Relaxed structures: P63/mmc Mg(0001) on P-6m2 TaN(10-11)

9 cells of Mg(0001) on 7 of TaN(10-11), with [4-510] along [1-543]; the film is strained by +3.0% and −0.7% in the plane and −0.5% along its normal. The learned potential PET-MAD placed the film on the substrate, for up to three pairs of terminations. DFT then relaxed up to 6 Å on each side of the interface, with the rest of the substrate held and the rest of the film rigid, and the same atoms of each slab alone.

The interface (Mg45N49Ta49), relaxed in r2SCAN+rVV10:
143
Lattice="-7.3263 3.8392 0 -5.861 -7.6785 0 0 0 38.4" pbc="T T F"
N -8.792 -4.692 6.984
N -5.862 -4.692 6.984
N -10.257 -0.853 6.984
N -7.327 -0.853 6.984
N -4.396 -0.853 6.984
N -1.466 -0.853 6.984
N -5.862 2.987 6.984
Ta -7.321 -6.186 7.23
Ta -11.717 -2.346 7.23
Ta -8.787 -2.346 7.23
Ta -5.856 -2.346 7.23
Ta -2.926 -2.346 7.23
Ta -7.321 1.493 7.23
Ta -4.391 1.493 7.23
N -5.861 -6.765 8.809
N -10.256 -2.926 8.809
N -7.326 -2.926 8.809
N -4.395 -2.926 8.809
N -8.791 0.914 8.809
N -5.861 0.914 8.809
N -2.93 0.914 8.809
Ta -11.721 -4.57 9.108
Ta -8.79 -4.57 9.108
Ta -5.86 -4.57 9.108
Ta -10.255 -0.731 9.108
Ta -7.325 -0.731 9.108
Ta -4.394 -0.731 9.108
Ta -1.464 -0.731 9.108
N -10.257 -5.089 10.729
N -7.326 -5.089 10.729
N -4.396 -5.089 10.729
N -5.861 -1.25 10.729
N -8.791 -1.25 10.729
N -2.93 -1.25 10.729
N -7.326 2.589 10.729
Ta -5.86 -6.716 11.015
Ta -10.256 -2.877 11.015
Ta -7.325 -2.877 11.015
Ta -4.395 -2.877 11.015
Ta -8.791 0.962 11.015
Ta -5.86 0.962 11.015
Ta -2.93 0.962 11.015
N -11.722 -3.393 12.599
N -8.791 -3.393 12.599
N -5.861 -3.393 12.599
N -2.93 -3.393 12.599
N -7.326 0.446 12.599
N -4.396 0.446 12.599
N -1.465 0.446 12.599
Ta -10.257 -5.033 12.917
Ta -7.326 -5.033 12.917
Ta -4.396 -5.033 12.917
Ta -8.791 -1.194 12.917
Ta -5.861 -1.194 12.917
Ta -2.93 -1.194 12.917
Ta -7.326 2.646 12.917
N -8.792 -5.551 14.499
N -5.861 -5.549 14.501
N -10.256 -1.708 14.505
N -7.326 -1.71 14.509
N -4.397 -1.712 14.512
N -1.468 -1.713 14.507
N -5.862 2.126 14.5
Ta -11.721 -3.351 14.814
Ta -8.789 -3.349 14.818
Ta -5.859 -3.347 14.823
Ta -2.931 -3.348 14.824
Ta -7.328 0.487 14.821
Ta -4.398 0.484 14.818
Ta -1.466 0.485 14.816
N -10.255 -3.86 16.406
N -7.324 -3.859 16.414
N -4.396 -3.856 16.424
N -8.793 -0.017 16.419
N -5.863 -0.018 16.417
N -2.935 -0.023 16.416
N -7.328 3.816 16.408
Ta -8.791 -5.515 16.719
Ta -5.858 -5.518 16.724
Ta -10.255 -1.675 16.735
Ta -1.47 -1.662 16.747
Ta -5.862 2.174 16.724
Ta -7.327 -1.668 16.753
Ta -4.401 -1.663 16.764
N -7.321 -5.994 18.198
N -11.721 -2.16 18.209
N -8.799 -2.15 18.237
N -7.321 1.712 18.219
N -4.389 1.703 18.2
N -5.877 -2.134 18.285
N -2.934 -2.132 18.272
Ta -5.844 -7.655 18.647
Ta -7.34 -3.86 18.621
Ta -10.248 -3.841 18.633
Ta -4.409 -3.846 18.626
Ta -8.792 0.034 18.625
Ta -5.86 0.074 18.634
Ta -2.92 0.056 18.653
Mg -6.301 -2.012 20.824
Mg -3.141 -2.386 20.926
Mg -9.668 -1.581 20.989
Mg -5.536 -5.011 21.126
Mg -8.595 -4.592 21.227
Mg -7.459 0.869 21.211
Mg -11.605 -4.197 21.296
Mg -1.413 0.066 21.338
Mg -4.438 0.448 21.315
Mg -4.981 -3.172 23.66
Mg -8.078 -2.736 23.677
Mg -11.203 -2.332 23.745
Mg -9.241 0.206 23.739
Mg -6.995 -5.754 23.8
Mg -10.097 -5.356 23.827
Mg -3.069 -0.682 23.836
Mg -6.153 -0.249 23.813
Mg -7.319 2.731 23.84
Mg -5.304 -5.021 26.369
Mg -8.397 -4.595 26.369
Mg -11.491 -4.168 26.369
Mg -3.35 -2.462 26.369
Mg -6.444 -2.035 26.369
Mg -9.537 -1.609 26.369
Mg -1.396 0.098 26.369
Mg -4.49 0.524 26.369
Mg -7.583 0.951 26.369
Mg -6.981 -5.776 28.951
Mg -10.075 -5.349 28.951
Mg -5.028 -3.216 28.951
Mg -8.121 -2.79 28.951
Mg -11.214 -2.363 28.951
Mg -3.074 -0.657 28.951
Mg -6.167 -0.23 28.951
Mg -9.261 0.196 28.951
Mg -7.307 2.756 28.951
Mg -5.306 -5.022 31.551
Mg -8.399 -4.596 31.551
Mg -11.492 -4.169 31.551
Mg -3.352 -2.463 31.551
Mg -6.445 -2.036 31.551
Mg -9.538 -1.61 31.551
Mg -1.398 0.097 31.551
Mg -4.492 0.523 31.551
Mg -7.585 0.95 31.551

The strained slab of P63/mmc Mg(0001) alone (Mg45), relaxed in r2SCAN+rVV10:
45
Lattice="-7.3263 3.8392 0 -5.861 -7.6785 0 0 0 24" pbc="T T F"
Mg -5.299 -5.04 6.748
Mg -8.392 -4.613 6.747
Mg -11.485 -4.186 6.747
Mg -3.345 -2.48 6.747
Mg -6.438 -2.053 6.748
Mg -9.532 -1.627 6.747
Mg -1.391 0.08 6.747
Mg -4.484 0.506 6.747
Mg -7.578 0.933 6.748
Mg -6.967 -5.799 9.4
Mg -10.06 -5.373 9.4
Mg -5.013 -3.24 9.4
Mg -8.107 -2.813 9.4
Mg -11.2 -2.387 9.4
Mg -3.059 -0.68 9.4
Mg -6.152 -0.253 9.401
Mg -9.246 0.173 9.4
Mg -7.292 2.733 9.4
Mg -5.295 -5.035 11.997
Mg -8.388 -4.609 11.997
Mg -11.481 -4.182 11.997
Mg -3.341 -2.476 11.997
Mg -6.434 -2.049 11.997
Mg -9.527 -1.622 11.997
Mg -1.387 0.084 11.997
Mg -4.48 0.51 11.997
Mg -7.574 0.937 11.997
Mg -6.972 -5.79 14.579
Mg -10.065 -5.363 14.579
Mg -5.018 -3.23 14.579
Mg -8.111 -2.804 14.579
Mg -11.205 -2.377 14.579
Mg -3.065 -0.671 14.579
Mg -6.158 -0.244 14.579
Mg -9.251 0.182 14.579
Mg -7.297 2.742 14.579
Mg -5.296 -5.036 17.18
Mg -8.389 -4.61 17.18
Mg -11.483 -4.183 17.18
Mg -3.342 -2.477 17.18
Mg -6.436 -2.05 17.18
Mg -9.529 -1.624 17.18
Mg -1.389 0.083 17.18
Mg -4.482 0.509 17.18
Mg -7.575 0.936 17.18
